Relaxed point defects in LaPdSn (P63/mmc)

Each is one defect in a periodic cell, named by the atoms that it adds and removes. Nearby atoms may have rearranged, and its site needn't be the most stable one. Unless it was free, the lattice is the bulk crystal's, which may come from another functional.

One Pd vacancy (La16Pd15Sn16, net moment 2.7 μB), relaxed in r2SCAN:
47
Lattice="4.6532 8.0596 0 4.6532 -8.0596 0 0 0 -16.5463" pbc="T T T"
La 4.653 0 -16.523
Sn 4.653 -2.734 -14.478
Pd 2.353 -1.328 -14.478
Pd 6.953 -1.328 -14.478
Sn 2.286 1.367 -14.478
Sn 7.021 1.367 -14.478
Pd 4.653 2.656 -14.478
Sn 4.653 5.373 -14.478
La 4.653 0 -12.433
La 2.395 4.069 -12.399
La 6.912 4.069 -12.399
La 4.653 7.981 -12.399
Pd 4.653 -2.696 -10.603
Pd 2.318 1.348 -10.603
Pd 6.988 1.348 -10.603
Sn 4.653 -5.373 -10.381
Pd 4.653 5.373 -10.375
Sn 2.342 -1.334 -10.268
Sn 6.964 -1.334 -10.268
Sn 4.653 2.668 -10.268
La 4.653 -8.036 -8.281
La 2.347 -4.042 -8.281
La 6.959 -4.042 -8.281
La 4.653 0 -8.259
Pd 4.653 -5.373 -6.205
Sn 4.653 -2.685 -6.205
Pd 2.32 -1.347 -6.205
Pd 6.987 -1.347 -6.205
Sn 2.328 1.342 -6.205
Sn 6.978 1.342 -6.205
Pd 4.653 2.695 -6.205
Sn 4.653 5.373 -6.205
La 4.653 0 -4.151
La 4.653 -8.036 -4.129
La 2.347 -4.042 -4.129
La 6.959 -4.042 -4.129
Sn 2.342 -1.334 -2.141
Sn 6.964 -1.334 -2.141
Sn 4.653 2.668 -2.141
Sn 4.653 -5.373 -2.028
Pd 4.653 5.373 -2.035
Pd 4.653 -2.696 -1.806
Pd 2.318 1.348 -1.806
Pd 6.988 1.348 -1.806
La 2.395 4.069 -0.011
La 6.912 4.069 -0.011
La 4.653 7.981 -0.011
